Relaxed point defects in GaAlAg2O4 (P2/m)

Each is one defect in a periodic cell, named by the atoms that it adds and removes. Nearby atoms may have rearranged, and its site needn't be the most stable one. Unless it was free, the lattice is the bulk crystal's, which may come from another functional.

One interstitial Ga atom (Ag20Al10Ga11O40, charge +1), loosely relaxed in r2SCAN:
81
Lattice="6.7809 2.9302 -6.1663 -1.694 8.7907 6.1671 8.4797 2.9302 6.1686" pbc="T T T"
Ga 6.782 2.932 -6.132
Ag 5.925 4.243 -3.08
Ag 6.13 6.915 -2.931
O 3.345 2.935 -0.968
O 5.983 4.392 -0.981
O 11.084 4.403 -0.979
O 8.426 5.859 -0.983
O 5.984 7.324 -0.858
Al 2.547 1.475 0.002
Ga 5.085 2.937 0.015
Al 2.554 4.403 -0.004
Al 7.627 4.398 0.003
Ga 5.085 5.862 0.036
Ga 10.174 5.863 -0.003
Al 7.629 7.325 0.025
Al 12.715 7.315 0.001
Ga 5.084 8.794 0.049
Al 7.628 10.257 0.025
O 1.713 5.857 0.948
O 11.928 8.805 0.947
O 1.74 2.946 0.975
O 6.847 2.905 0.956
O 4.184 4.394 0.994
O 9.274 4.384 0.977
O 6.856 5.824 0.996
O 11.915 5.867 0.992
O 4.174 7.307 1.038
O 9.278 7.322 0.972
O 14.361 7.347 0.991
O 6.861 8.792 1.004
O 4.18 10.276 1.042
O 9.286 10.259 0.973
O 6.856 11.758 0.998
Ag 6.755 8.756 3.039
Ag 4.173 1.528 3.087
Ag 1.775 2.902 3.079
Ag 6.809 2.89 3.085
Ag 4.249 4.414 3.088
Ag 9.325 4.544 3.076
Ag 6.782 5.832 3.07
Ag 1.63 5.857 3.072
Ag 11.867 5.89 3.098
Ag 4.213 7.293 3.092
Ag 9.344 7.348 3.052
Ag 11.889 8.829 3.074
Ag 1.793 8.86 3.105
Ag 4.254 10.228 3.096
Ag 9.21 10.2 3.055
Ag 6.784 11.722 3.073
Ag 11.438 11.704 3.26
O 9.4 7.299 5.143
O 6.724 8.789 5.092
O 9.396 10.291 5.149
O 6.739 2.922 5.21
O 4.296 4.391 5.179
O 9.386 4.395 5.181
O 6.745 5.836 5.159
O 1.636 5.863 5.19
O 4.266 7.327 5.161
O 1.643 8.801 5.196
O 11.823 8.803 5.199
O 4.266 10.253 5.169
O 6.741 11.738 5.162
O -0.795 7.334 5.302
O 11.81 11.726 5.338
Al 5.916 7.28 6.023
Ga 8.525 8.79 5.989
Al 5.916 10.292 6.028
Ga 8.491 5.848 6.148
Ga 3.386 5.851 6.154
Ga 3.375 8.791 6.153
Al 11.028 10.257 6.219
Ga 8.486 11.739 6.152
Al 11.026 13.192 6.219
O 7.549 7.387 7.051
O 5.207 8.784 7.06
O 7.545 10.188 7.056
O 2.507 10.256 7.158
O 10.17 11.716 7.189
Ga 6.785 8.785 8.256
Ag 7.846 10.657 9.394

One interstitial Ga atom (Ag20Al10Ga11O40, charge +2, atomic moments summing to 0.9 μB), loosely relaxed in r2SCAN:
81
Lattice="6.7809 2.9302 -6.1663 -1.694 8.7907 6.1671 8.4797 2.9302 6.1686" pbc="T T T"
Ga 6.779 2.931 -6.138
Ag 5.93 4.253 -3.076
Ag 6.119 6.936 -2.943
O 3.34 2.931 -0.968
O 5.986 4.385 -0.979
O 11.086 4.412 -0.99
O 8.427 5.859 -0.984
O 5.983 7.318 -0.9
Al 2.542 1.468 -0.002
Ga 5.08 2.935 0.016
Al 2.552 4.394 0.001
Al 7.629 4.402 0.006
Ga 5.081 5.854 0.031
Ga 10.177 5.869 -0.002
Al 7.632 7.324 0.019
Al 12.717 7.317 0.007
Ga 5.083 8.789 0.036
Al 7.627 10.251 0.018
O 1.735 2.938 0.979
O 6.847 2.904 0.962
O 4.181 4.393 0.996
O 9.278 4.384 0.977
O 6.847 5.836 0.99
O 1.711 5.859 0.953
O 11.918 5.868 0.99
O 4.176 7.313 1.017
O 9.276 7.325 0.976
O 14.363 7.345 0.995
O 6.848 8.787 0.995
O 11.93 8.81 0.961
O 4.181 10.265 1.02
O 9.283 10.26 0.973
O 6.847 11.741 0.99
Ag 4.17 1.528 3.081
Ag 1.78 2.894 3.083
Ag 6.801 2.914 3.084
Ag 4.249 4.417 3.091
Ag 9.328 4.539 3.074
Ag 6.782 5.845 3.075
Ag 1.655 5.859 3.072
Ag 11.87 5.886 3.096
Ag 4.223 7.302 3.087
Ag 9.335 7.349 3.058
Ag 6.754 8.757 3.055
Ag 11.877 8.81 3.08
Ag 1.797 8.86 3.09
Ag 4.258 10.226 3.089
Ag 9.216 10.206 3.056
Ag 6.784 11.715 3.072
Ag 11.459 11.71 3.237
O 6.727 8.787 5.141
O 6.741 2.928 5.201
O 4.301 4.403 5.183
O 9.384 4.387 5.174
O 1.637 5.862 5.184
O 6.754 5.851 5.177
O 4.274 7.339 5.172
O 9.384 7.294 5.156
O 1.632 8.795 5.181
O 11.814 8.798 5.195
O 4.272 10.24 5.176
O 9.382 10.291 5.155
O 6.751 11.729 5.172
O -0.798 7.326 5.265
O 11.807 11.725 5.289
Al 5.911 7.273 6.041
Ga 8.535 8.789 5.996
Al 5.912 10.304 6.037
Ga 8.496 5.831 6.146
Ga 3.352 8.789 6.136
Ga 8.496 11.755 6.143
Ga 3.385 5.853 6.159
Al 11.027 10.255 6.208
Al 11.025 13.2 6.204
O 7.549 7.387 7.123
O 5.203 8.788 7.127
O 7.547 10.192 7.115
O 2.504 10.248 7.154
O 10.186 11.717 7.17
Ga 6.795 8.798 8.24
Ag 7.845 10.648 9.391

One interstitial Al atom (Ag20Al11Ga10O40, charge +3), loosely relaxed in r2SCAN:
81
Lattice="6.7809 2.9302 -6.1663 -1.694 8.7907 6.1671 8.4797 2.9302 6.1686" pbc="T T T"
Ag 5.936 4.457 -3.08
Ag 5.963 7.323 -3.052
Ag 10.961 4.49 -2.953
Ag 8.458 5.893 -3.042
O 5.994 4.395 -0.982
O 6.007 7.337 -0.964
O 3.366 2.892 -0.931
O 11.066 4.395 -0.913
O 8.437 5.871 -0.942
Al 2.52 1.488 0.035
Ga 5.088 2.97 0.018
Al 2.544 4.397 0.044
Al 7.632 4.403 0.011
Ga 5.095 5.859 -0.013
Al 7.632 7.317 0.044
Al 12.72 7.319 0.013
Ga 10.173 8.746 0.037
Ga 5.097 8.789 0.011
Al 7.607 10.235 0.039
Ga 10.17 5.86 0.067
O 1.755 2.922 1.017
O 6.81 2.891 0.973
O 4.195 4.395 1.012
O 9.257 4.383 1.023
O 6.828 5.849 1.002
O 1.758 5.857 1.031
O 11.931 5.867 1.018
O 4.198 7.322 0.97
O 9.27 7.329 1.041
O 14.364 7.319 0.997
O 6.835 8.793 1.019
O 11.901 8.825 0.986
O 4.201 10.264 0.963
O 6.875 11.721 0.984
O 9.277 10.255 1.071
Ag 4.354 7.15 2.997
Ag 1.497 8.813 3.011
Ag 4.341 10.44 2.993
Ag 6.772 2.914 3.089
Ag 4.241 4.373 3.114
Ag 9.28 4.408 3.109
Ag 6.817 5.823 3.1
Ag 1.706 5.868 3.133
Ag 11.877 5.872 3.121
Ag 9.329 7.291 3.139
Ag 6.763 8.77 3.124
Ag 11.867 8.777 3.104
Ag 6.825 11.755 3.097
Ag 9.269 10.136 3.217
Ag 11.974 11.69 3.202
Ga 3.381 8.785 4.678
O 4.313 10.295 5.145
O 6.723 2.93 5.192
O 4.289 4.387 5.213
O 9.389 4.4 5.2
O 1.675 5.9 5.249
O 6.733 5.861 5.204
O -0.781 7.326 5.196
O 4.315 7.277 5.15
O 9.379 7.324 5.234
O 1.611 8.794 5.171
O 6.691 8.788 5.237
O 11.813 8.777 5.21
O 6.737 11.72 5.202
O 11.809 11.714 5.241
O 9.366 10.242 5.261
Ga 8.477 2.939 6.144
Ga 8.48 5.857 6.197
Al 5.967 7.302 6.184
Ga 8.484 8.777 6.242
Al 11.022 10.238 6.201
Al 5.962 10.271 6.178
Ga 8.467 11.72 6.202
Al 11.023 13.198 6.193
O 7.568 7.32 7.191
O 5.123 8.785 7.212
O 7.561 10.249 7.19
O 2.497 10.256 7.234
O 10.229 11.721 7.155
Al 3.401 8.79 7.475
Ag 7.61 10.24 9.278

One interstitial Al atom (Ag20Al11Ga10O40, charge +2, atomic moments summing to 0.9 μB), relaxed in r2SCAN:
81
Lattice="6.7809 2.9302 -6.1663 -1.694 8.7907 6.1671 8.4797 2.9302 6.1686" pbc="T T T"
Ag 5.934 4.518 -3.066
Ag 11.034 4.395 -2.975
Ag 8.476 5.883 -3.029
Ag 5.949 7.347 -3.044
O 5.983 4.372 -0.966
O 6.015 7.329 -0.959
O 3.364 2.893 -0.913
O 11.058 4.41 -0.923
O 8.429 5.863 -0.928
Al 7.626 4.393 0.026
Ga 5.088 5.854 -0.008
Al 12.716 7.329 0.027
Ga 5.1 8.79 0.014
Al 2.551 1.482 0.08
Ga 5.075 2.947 0.069
Al 2.542 4.394 0.054
Ga 10.17 5.862 0.067
Al 7.632 7.318 0.054
Ga 10.164 8.772 0.082
Al 7.638 10.236 0.083
O 4.199 7.317 0.946
O 4.206 10.269 0.932
O 1.755 2.926 1.032
O 6.819 2.908 0.992
O 4.19 4.396 1.034
O 9.259 4.381 1.028
O 6.826 5.845 1.014
O 1.756 5.859 1.039
O 11.931 5.865 1.025
O 14.368 7.329 1.002
O 6.832 8.788 1.035
O 11.913 8.809 1.002
O 6.862 11.722 1
O 9.268 7.32 1.052
O 9.285 10.267 1.115
Ag 4.42 6.983 2.998
Ag 1.304 8.778 2.995
Ag 4.453 10.615 2.986
Ag 6.77 2.913 3.101
Ag 4.234 4.288 3.135
Ag 9.256 4.438 3.119
Ag 6.845 5.821 3.117
Ag 11.891 5.845 3.135
Ag 1.713 5.876 3.147
Ag 9.334 7.327 3.148
Ag 6.751 8.784 3.143
Ag 11.859 8.78 3.115
Ag 6.888 11.779 3.115
Ag 9.31 10.205 3.194
Ag 11.867 11.687 3.18
Ga 3.388 8.806 4.19
O 6.721 2.952 5.197
O 4.281 4.415 5.23
O 9.413 4.395 5.209
O 6.716 5.883 5.215
O -0.741 7.336 5.201
O 9.378 7.317 5.242
O 11.807 8.763 5.214
O 9.359 10.232 5.249
O 6.712 11.702 5.216
O 11.815 11.718 5.227
O 1.673 5.889 5.265
O 4.213 7.443 5.318
O 1.797 8.792 5.317
O 6.688 8.789 5.256
O 4.216 10.141 5.32
Ga 8.486 2.938 6.146
Ga 8.484 5.861 6.209
Al 5.949 7.328 6.233
Ga 8.483 8.781 6.236
Al 5.944 10.247 6.23
Al 11.022 10.244 6.198
Ga 8.466 11.716 6.19
Al 11.023 13.195 6.191
Al 3.405 8.785 6.682
O 10.223 11.72 7.124
O 7.576 7.323 7.201
O 7.566 10.25 7.203
O 5.121 8.785 7.265
O 2.509 10.238 7.279
Ag 7.541 10.201 9.292

O in place of one Ag atom (Ag19Al10Ga10O41, charge -1), loosely relaxed in r2SCAN:
80
Lattice="6.7809 2.9302 -6.1663 -1.694 8.7907 6.1671 8.4797 2.9302 6.1686" pbc="T T T"
O 5.883 4.371 -3.674
Ag 8.39 5.808 -3.079
Ag 5.939 7.207 -3.081
O 3.33 2.929 -0.976
O 11.076 4.395 -0.991
O 8.424 5.864 -0.967
O 5.994 7.329 -0.976
O 5.99 4.391 -0.933
Al 2.547 1.471 -0.002
Ga 5.103 2.954 -0.031
Al 2.55 4.394 0.002
Al 7.6 4.391 -0.014
Ga 5.104 5.83 -0.031
Ga 10.161 5.853 -0.002
Al 7.628 7.323 0.007
Al 12.676 7.32 -0.009
Ga 5.089 8.777 0
Ga 5.105 11.69 -0.011
O 1.737 2.926 0.971
O 6.85 2.902 1.003
O 4.163 4.392 0.996
O 9.269 4.391 0.977
O 1.741 5.859 0.977
O 6.85 5.882 1.006
O 11.917 5.858 0.961
O 4.19 7.315 0.972
O 9.28 7.332 0.981
O 14.348 7.315 0.986
O 6.839 8.8 0.979
O 11.921 8.782 0.962
O 4.188 10.254 0.965
O 9.276 10.262 0.973
O 6.835 11.721 0.962
Ag 4.218 1.462 3.071
Ag 6.789 2.921 3.092
Ag 4.209 4.386 3.08
Ag 9.35 4.402 3.081
Ag 1.682 5.841 3.083
Ag 6.79 5.866 3.095
Ag 11.955 5.91 3.082
Ag 9.357 7.335 3.079
Ag 4.24 7.351 3.073
Ag 11.958 8.736 3.086
Ag 1.714 8.811 3.076
Ag 6.775 8.819 3.085
Ag 9.329 10.258 3.08
Ag 4.244 10.374 3.08
Ag 11.882 11.69 3.082
Ag 6.702 11.771 3.083
O 6.742 2.949 5.198
O 4.281 4.394 5.174
O 9.361 4.392 5.193
O 6.745 5.834 5.202
O 1.647 5.863 5.192
O -0.785 7.315 5.174
O 4.299 7.323 5.178
O 9.384 7.331 5.18
O 1.646 8.794 5.181
O 6.735 8.782 5.192
O 11.812 8.789 5.196
O 4.302 10.248 5.188
O 9.381 10.255 5.186
O 6.732 11.713 5.199
O 11.818 11.722 5.186
Ga 3.391 5.865 6.165
Ga 8.497 5.88 6.163
Al 0.855 7.327 6.164
Al 5.938 7.317 6.171
Ga 3.399 8.799 6.159
Ga 8.481 8.792 6.168
Al 11.027 10.248 6.162
Al 5.936 10.254 6.172
Ga 8.474 11.72 6.159
Al 11.023 13.185 6.166
O 7.582 7.315 7.14
O 5.147 8.776 7.143
O 7.585 10.247 7.147
O 2.496 10.261 7.137
O 10.23 11.721 7.137
Ag 7.642 10.222 9.243

O in place of one Ga atom (Ag20Al10Ga9O41, charge -1), loosely relaxed in r2SCAN:
80
Lattice="6.7809 2.9302 -6.1663 -1.694 8.7907 6.1671 8.4797 2.9302 6.1686" pbc="T T T"
O 6.507 2.915 -5.494
Ag 8.473 5.85 -3.088
Ag 5.925 4.379 -3.041
O 3.393 2.968 -0.977
O 5.994 4.408 -0.96
O 10.954 4.361 -1.016
O 8.393 5.853 -0.976
O 5.992 7.312 -1.005
Ga 5.133 8.866 -0.119
Al 2.55 1.426 0.005
Ga 5.107 2.936 -0.006
Al 2.571 4.402 -0.003
Al 7.623 4.388 0.006
Ga 5.092 5.9 0.009
Ga 10.113 5.852 -0.002
Al 7.618 7.347 0.001
Ga 10.168 8.787 -0.002
O 1.764 2.937 0.979
O 6.859 2.918 0.967
O 4.202 4.434 0.982
O 9.241 4.375 0.996
O 11.827 5.85 0.952
O 1.774 5.879 0.986
O 6.827 5.873 0.984
O 14.238 7.078 1.022
O 9.247 7.318 0.994
O 4.205 7.43 0.961
O 11.963 8.729 0.958
O 6.814 8.803 0.988
O 9.353 10.223 0.98
O 4.049 10.459 1.009
O 7.177 11.728 1.08
Ag 4.233 1.465 3.049
Ag 6.766 2.921 3.046
Ag -0.822 4.376 3.057
Ag 4.218 4.401 3.07
Ag 9.327 4.37 3.104
Ag 6.797 5.836 3.086
Ag 1.7 5.871 3.102
Ag 11.843 5.857 3.074
Ag 4.26 7.337 3.07
Ag 9.334 7.326 3.08
Ag 1.706 8.799 3.064
Ag 6.794 8.786 3.086
Ag 11.886 8.787 3.074
Ag 4.232 10.251 3.117
Ag 9.352 10.256 3.081
Ag 6.829 11.711 3.085
O 6.418 2.921 5.039
O 9.507 4.491 5.139
O -0.694 7.244 5.138
O 4.194 4.413 5.159
O 6.766 5.787 5.203
O 1.658 5.852 5.205
O 4.342 7.304 5.173
O 9.42 7.359 5.174
O 1.712 8.788 5.158
O 6.768 8.754 5.199
O 11.834 8.832 5.194
O 4.335 10.234 5.192
O 9.39 10.257 5.194
O 6.716 11.696 5.186
O 11.822 11.779 5.196
Al 5.857 4.32 6.043
Ga 8.559 5.8 6.045
Al 10.921 13.243 6.034
Al 5.969 7.276 6.168
Al 0.831 7.374 6.172
Ga 3.415 8.776 6.167
Ga 8.507 8.768 6.179
Al 5.954 10.229 6.168
Al 11.032 10.292 6.17
Ga 8.456 11.706 6.172
O 7.628 7.223 7.122
O 5.185 8.75 7.142
O 2.574 10.287 7.126
O 10.235 11.76 7.121
O 7.592 10.227 7.158
Ag 5.111 8.8 9.245
Ag 7.645 10.26 9.271

O in place of one Ga atom (Ag20Al10Ga9O41, charge -3), loosely relaxed in r2SCAN:
80
Lattice="6.7809 2.9302 -6.1663 -1.694 8.7907 6.1671 8.4797 2.9302 6.1686" pbc="T T T"
Ag 5.942 7.293 -3.095
Ag 5.801 4.378 -2.854
O 3.483 2.981 -0.978
O 11.003 4.342 -1.028
O 8.391 5.835 -0.996
O 5.984 7.313 -0.976
O 6.036 4.396 -0.859
Al 2.583 1.427 -0.028
Ga 5.137 2.914 0.041
Al 2.609 4.385 -0.016
Al 7.646 4.37 0.029
Ga 10.124 5.821 -0.036
Ga 5.107 5.902 0.037
Al 12.63 7.237 -0.048
Al 7.61 7.341 -0.008
Ga 5.082 8.945 -0.019
O -0.178 1.253 0.882
O 9.248 4.338 0.948
O 11.817 8.813 0.94
O 9.319 10.229 0.935
O 6.888 2.885 1.011
O 1.891 2.962 0.956
O 4.237 4.423 1.006
O 1.773 5.849 0.958
O 11.764 5.779 0.963
O 6.862 5.867 1.013
O 4.188 7.332 0.958
O 9.241 7.296 0.967
O 6.847 8.795 0.975
O 4.039 10.109 1.046
O 7.14 11.729 1.007
O 13.734 7.368 1.397
Ag 1.68 2.896 3.044
Ag 9.375 4.354 3.018
Ag 4.256 7.328 3.044
Ag 1.72 8.769 3.026
Ag 9.315 10.24 3.033
Ag 6.762 11.719 3.017
Ag 6.801 2.901 3.13
Ag 4.238 4.381 3.083
Ag 1.699 5.844 3.068
Ag 6.808 5.819 3.12
Ag 11.847 5.822 3.076
Ag 9.333 7.297 3.063
Ag 6.791 8.778 3.068
Ag 11.833 8.79 3.056
Ag 4.241 10.253 3.061
O 9.675 4.585 4.98
O 6.496 2.918 5.148
O -0.688 7.215 5.096
O 4.338 7.306 5.131
O 1.741 8.777 5.122
O 9.379 10.203 5.142
O 11.798 11.707 5.15
O 4.213 4.388 5.161
O 1.66 5.83 5.17
O 6.757 5.767 5.237
O 9.428 7.33 5.165
O 6.759 8.733 5.176
O 11.848 8.791 5.183
O 4.35 10.244 5.168
O 6.713 11.682 5.155
Ga 8.608 5.74 6.05
Ga 3.361 5.851 6.136
Al 0.812 7.38 6.135
Ga 3.427 8.761 6.125
Al 5.961 10.214 6.148
Al 11.036 10.257 6.138
Ga 8.473 11.674 6.11
Al 5.964 7.254 6.168
Ga 8.505 8.731 6.162
Al 11.035 13.206 6.156
O 7.626 7.247 7.119
O 5.181 8.75 7.119
O 2.598 10.248 7.125
O 7.591 10.208 7.121
O 10.171 11.664 7.089
Ag 5.099 8.776 9.226
Ag 2.545 10.226 9.217
Ag 7.65 10.233 9.239

O in place of one Ga atom (Ag20Al10Ga9O41, charge -2, atomic moments summing to 0.9 μB), loosely relaxed in r2SCAN:
80
Lattice="6.7809 2.9302 -6.1663 -1.694 8.7907 6.1671 8.4797 2.9302 6.1686" pbc="T T T"
Ag 5.95 7.296 -3.09
Ag 5.857 4.363 -2.909
O 3.46 2.974 -0.981
O 11.001 4.346 -1.011
O 8.389 5.84 -0.995
O 5.98 7.322 -0.977
O 6.021 4.396 -0.891
Al 12.613 7.231 -0.074
Al 2.591 1.448 -0.027
Ga 5.133 2.919 0.038
Al 2.603 4.4 -0.014
Al 7.636 4.375 0.022
Ga 10.122 5.824 -0.032
Ga 5.103 5.904 0.031
Al 7.605 7.345 -0.007
Ga 5.075 8.943 -0.007
O 11.868 8.77 0.948
O 6.876 2.89 1.004
O 1.843 2.96 0.952
O 9.24 4.346 0.953
O 4.226 4.417 0.997
O 11.778 5.803 0.975
O 1.773 5.851 0.964
O 6.853 5.865 1.006
O 4.187 7.331 0.967
O 9.241 7.302 0.968
O 6.841 8.801 0.983
O 9.303 10.241 0.954
O 7.084 11.752 1.014
O 4.039 10.125 1.058
O 13.884 7.288 1.295
Ag 9.368 4.355 3.017
Ag 1.714 8.767 3.045
Ag 1.689 2.906 3.052
Ag 6.797 2.899 3.118
Ag 4.235 4.384 3.076
Ag 1.7 5.849 3.075
Ag 6.807 5.818 3.111
Ag 11.85 5.83 3.08
Ag 4.255 7.318 3.058
Ag 9.332 7.309 3.055
Ag 6.79 8.773 3.076
Ag 11.85 8.788 3.064
Ag 4.237 10.233 3.074
Ag 9.328 10.242 3.051
Ag 6.793 11.706 3.051
O 9.651 4.594 4.99
O 6.478 2.911 5.132
O -0.703 7.228 5.108
O 1.718 8.786 5.147
O 4.201 4.396 5.158
O 1.656 5.843 5.179
O 6.775 5.763 5.235
O 4.335 7.299 5.155
O 9.436 7.356 5.15
O 6.76 8.731 5.187
O 11.848 8.795 5.18
O 4.34 10.239 5.177
O 9.38 10.215 5.154
O 6.713 11.68 5.167
O 11.796 11.712 5.163
Ga 8.612 5.807 6.034
Ga 3.362 5.854 6.15
Al 0.8 7.37 6.13
Ga 3.424 8.764 6.141
Ga 8.472 11.68 6.13
Al 5.967 7.256 6.169
Ga 8.508 8.749 6.168
Al 5.957 10.213 6.158
Al 11.035 10.265 6.15
Al 11.032 13.205 6.161
O 8.343 4.02 6.828
O 7.638 7.232 7.12
O 5.179 8.742 7.132
O 7.586 10.208 7.134
O 2.573 10.254 7.134
O 10.171 11.672 7.11
Ag 5.103 8.777 9.24
Ag 2.553 10.235 9.233
Ag 7.646 10.231 9.249

O in place of one Al atom (Ag20Al9Ga10O41, charge +1), loosely relaxed in r2SCAN:
80
Lattice="6.7809 2.9302 -6.1663 -1.694 8.7907 6.1671 8.4797 2.9302 6.1686" pbc="T T T"
Ag 5.942 4.399 -3.086
O 3.371 3.004 -1.032
O 5.985 4.398 -0.987
O 11.073 4.397 -0.981
O 8.427 5.858 -0.976
O 5.989 7.326 -0.984
O 2.571 1.439 -0.013
Ga 5.077 2.93 -0.002
Al 2.539 4.405 0.008
Al 7.629 4.393 0.001
Ga 5.085 5.861 0
Ga 10.175 5.86 0.001
Al 7.63 7.317 0.004
Ga 5.085 8.789 0.001
Al 7.629 10.236 0.007
O 6.83 2.927 0.979
O 1.708 3.026 1.039
O 4.183 4.389 0.981
O 9.274 4.394 0.984
O 1.746 5.874 0.981
O 6.832 5.856 0.981
O 11.925 5.861 0.979
O 4.185 7.325 0.986
O 9.275 7.325 0.987
O 14.379 7.322 0.984
O 6.834 8.78 0.984
O 11.928 8.791 0.977
O 4.19 10.253 0.987
O 9.271 10.26 0.979
O 6.807 11.635 1.033
Ag 6.781 2.93 3.083
Ag 1.687 2.957 3.097
Ag 4.239 4.393 3.08
Ag 9.303 4.393 3.07
Ag 1.695 5.865 3.083
Ag 6.785 5.858 3.086
Ag 11.88 5.887 3.073
Ag 4.242 7.321 3.082
Ag 9.329 7.327 3.087
Ag 1.707 8.766 3.069
Ag 6.783 8.785 3.087
Ag 11.873 8.795 3.084
Ag 4.235 10.254 3.084
Ag 9.327 10.257 3.081
Ag 6.775 11.698 3.096
O 9.315 4.394 5.124
O 1.67 8.73 5.136
O 6.735 2.931 5.186
O 4.295 4.394 5.18
O 1.647 5.86 5.185
O 6.737 5.859 5.188
O -0.786 7.329 5.187
O 4.29 7.324 5.179
O 9.384 7.326 5.185
O 6.725 8.793 5.19
O 11.819 8.795 5.187
O 4.275 10.256 5.186
O 9.378 10.258 5.181
O 6.728 11.721 5.189
O 11.821 11.724 5.186
Al 5.945 4.396 6.163
Ga 3.398 5.857 6.167
Ga 8.499 5.858 6.173
Al 5.942 7.324 6.167
Ga -1.682 8.793 6.164
Ga 3.394 8.787 6.169
Ga 8.477 8.793 6.167
Al 5.934 10.257 6.171
Al 11.024 10.263 6.163
Ga 8.477 11.722 6.168
Al 11.026 13.189 6.166
O 5.141 8.792 7.147
O 10.227 11.726 7.142
O 7.583 7.33 7.154
O 2.554 10.249 7.204
O 7.579 10.259 7.155
Ag 5.089 8.794 9.249
Ag 7.63 7.332 9.25
Ag 2.566 10.258 9.263
Ag 7.632 10.257 9.255

O in place of one Al atom (Ag20Al9Ga10O41, charge -1), loosely relaxed in r2SCAN:
80
Lattice="6.7809 2.9302 -6.1663 -1.694 8.7907 6.1671 8.4797 2.9302 6.1686" pbc="T T T"
Ag 5.957 4.401 -3.058
Ag 5.94 7.321 -3.066
O 3.523 3.307 -1.133
O 6.041 4.41 -0.96
O 11.074 4.417 -1.004
O 8.443 5.871 -0.98
O 5.988 7.302 -0.972
O 2.432 1.175 -0.685
Ga 5.025 2.921 -0.021
Al 2.563 4.401 -0.011
Al 7.633 4.396 0.017
Ga 5.083 5.844 -0.002
Ga 10.187 5.882 -0.023
Al 7.632 7.295 0.004
Ga 5.055 8.747 0.026
Al 7.534 10.176 0.116
Ga 5.094 11.642 0.137
O 9.247 10.292 0.941
O 6.868 2.94 0.989
O 1.694 3.153 1.046
O 4.201 4.43 1.009
O 9.294 4.42 0.959
O 6.856 5.85 0.998
O 1.744 5.923 0.965
O 11.926 5.871 0.953
O 4.174 7.322 1.012
O 9.295 7.342 0.974
O 14.406 7.329 0.982
O 6.829 8.672 1.01
O 11.935 8.797 0.969
O 4.101 10.202 1.023
O 6.66 11.373 1.157
Ag 9.32 4.39 3.03
Ag 11.899 5.925 3.043
Ag 1.662 8.787 2.998
Ag 4.245 1.481 3.074
Ag 6.792 2.931 3.09
Ag 1.71 2.95 3.081
Ag 4.251 4.415 3.081
Ag 1.686 5.868 3.077
Ag 6.806 5.865 3.101
Ag 4.228 7.34 3.11
Ag 9.34 7.337 3.077
Ag 6.779 8.774 3.107
Ag 11.878 8.808 3.092
Ag 4.214 10.24 3.113
Ag 9.312 10.276 3.062
Ag 6.766 11.693 3.144
Ag 11.884 11.719 3.11
O 9.433 4.214 5.12
O 1.3 8.735 5.071
O 6.767 2.939 5.205
O 4.32 4.427 5.17
O 1.626 5.88 5.199
O 6.795 5.86 5.212
O -0.858 7.244 5.22
O 9.37 7.325 5.168
O 4.283 7.371 5.218
O 6.738 8.801 5.207
O 11.819 8.887 5.195
O 4.303 10.235 5.2
O 9.364 10.267 5.159
O 6.741 11.731 5.211
O 11.803 11.732 5.191
Ga 3.391 5.878 6.148
Ga 8.479 11.729 6.146
Al 11.015 13.197 6.147
Al 5.97 4.406 6.158
Al 5.973 7.326 6.179
Ga 8.493 8.8 6.172
Al 5.952 10.277 6.193
Al 11.014 10.273 6.155
Ga 8.559 5.892 6.284
Ga 3.479 8.832 6.333
O 10.212 11.737 7.098
O 7.574 7.35 7.173
O 5.218 8.776 7.186
O 2.68 10.263 7.211
O 7.598 10.272 7.164
Ag 7.62 10.237 9.279

O in place of one Al atom (Ag20Al9Ga10O41, charge -3), loosely relaxed in r2SCAN:
80
Lattice="6.7809 2.9302 -6.1663 -1.694 8.7907 6.1671 8.4797 2.9302 6.1686" pbc="T T T"
Ag 5.922 4.396 -3.031
Ag 11.043 4.459 -3.012
Ag 8.473 5.871 -3.045
O 3.489 3.273 -1.037
O 11.047 4.451 -0.963
O 5.963 7.301 -0.962
O 6.03 4.437 -0.932
O 8.434 5.843 -0.932
Ga 0.051 0.026 0.024
Ga 5.034 2.947 0.015
Al 2.54 4.396 0.035
Al 7.641 4.404 0.04
Ga 5.068 5.864 0.018
Ga 10.172 5.892 0.05
Al 7.611 7.278 0.032
Al 12.72 7.354 0.038
Ga 5.032 8.781 0.028
Al 7.524 10.166 0.056
O 9.222 10.299 0.928
O 6.921 2.98 1.008
O 9.302 4.41 1.012
O 4.189 4.476 1.044
O 6.838 5.86 1.028
O 11.902 5.877 1.015
O 1.732 5.955 0.961
O 9.27 7.335 1.03
O 14.334 7.335 1.04
O 4.153 7.352 1.005
O 6.798 8.692 1.006
O 11.885 8.817 1.005
O 4.117 10.245 1.005
O 1.639 3.202 1.102
O 6.708 11.446 1.052
Ag 1.604 8.682 2.857
Ag 9.297 10.293 3.037
Ag 6.789 2.959 3.108
Ag 4.234 4.428 3.124
Ag 9.31 4.4 3.106
Ag 1.671 5.82 3.09
Ag 6.776 5.877 3.138
Ag 11.862 5.862 3.129
Ag 9.327 7.336 3.115
Ag 4.205 7.352 3.116
Ag 6.762 8.8 3.102
Ag 11.854 8.801 3.11
Ag 14.4 10.244 3.093
Ag 4.203 10.265 3.111
Ag 6.775 11.731 3.073
O 1.459 8.104 4.781
O 9.12 4.396 5.12
O 9.351 10.277 5.139
O 6.683 2.95 5.222
O 4.28 4.425 5.223
O 1.615 5.717 5.223
O 6.687 5.894 5.234
O -0.912 7.237 5.192
O 4.275 7.378 5.219
O 9.37 7.361 5.187
O 6.739 8.818 5.196
O 11.816 8.887 5.204
O 1.931 9.454 5.161
O 4.398 10.35 5.196
O 11.792 11.744 5.167
O 6.763 11.767 5.184
Al 11.002 10.284 6.126
Ga 8.468 11.747 6.128
Ga 8.565 5.832 6.216
Ga 3.357 5.9 6.159
Al 5.932 7.347 6.182
Ga 8.481 8.791 6.176
Ga 3.394 8.915 6.248
Al 5.956 10.302 6.183
Al 11.016 13.232 6.155
O 10.214 11.762 7.031
O 7.6 10.283 7.14
O 7.554 7.35 7.156
O 5.19 8.803 7.15
O 2.854 10.351 7.362
Ag 5.082 8.808 9.241
Ag 7.592 10.239 9.262
